Relaxed surfaces of GeSiO4 (Cmmm)

Miller indices refer to the conventional cell with roughly a = 6.1 Å, b = 6.1 Å, c = 2.8 Å. A slab's termination, or an adsorbate's site, needn't be the most stable one. Unless it was free, the lattice is the bulk crystal's, which may come from another functional.

A (010) slab (5 Ge, 20 O and 5 Si atoms), relaxed in r2SCAN:
30
Lattice="2.7702 0 0 0 6.0451 0 0 0 28.3969" pbc="T T F"
O 0 0 6.911
Si 1.385 0 7.879
O 1.385 1.854 7.934
O 1.385 4.191 7.934
Ge 0 3.023 8.23
O 0 0 9.201
O 0 3.023 10.031
Ge 0 0 11.073
O 1.385 1.244 11.146
O 1.385 4.801 11.146
Si 1.385 3.023 11.2
O 0 3.023 12.294
O 0 0 13.051
Si 1.385 0 14.198
O 1.385 1.802 14.198
Ge 0 3.023 14.198
O 1.385 4.243 14.198
O 0 0 15.346
O 0 3.023 16.103
Si 1.385 3.023 17.197
Ge 0 0 17.324
O 1.385 1.244 17.251
O 1.385 4.801 17.251
O 0 3.023 18.366
O 0 0 19.196
Ge 0 3.023 20.167
Si 1.385 0 20.518
O 1.385 1.854 20.463
O 1.385 4.191 20.463
O 0 0 21.486

A (100) slab (5 Ge, 20 O and 5 Si atoms), relaxed in r2SCAN:
30
Lattice="2.7702 0 0 0 6.1107 0 0 0 28.4452" pbc="T T F"
O 1.385 0 6.894
Ge 0 0 7.988
O 0 1.971 8.056
O 0 4.14 8.056
Si 1.385 3.055 8.318
O 1.385 0 9.376
O 1.385 3.055 9.998
Si 1.385 0 11.128
O 0 1.153 11.189
O 0 4.958 11.189
Ge 0 3.055 11.252
O 1.385 3.055 12.441
O 1.385 0 12.983
Ge 0 0 14.223
O 0 1.924 14.223
Si 1.385 3.055 14.223
O 0 4.187 14.223
O 1.385 0 15.462
O 1.385 3.055 16.005
Ge 0 3.055 17.193
Si 1.385 0 17.318
O 0 1.153 17.256
O 0 4.958 17.256
O 1.385 3.055 18.447
O 1.385 0 19.069
Si 1.385 3.055 20.128
O 0 1.971 20.389
O 0 4.14 20.389
Ge 0 0 20.457
O 1.385 0 21.551
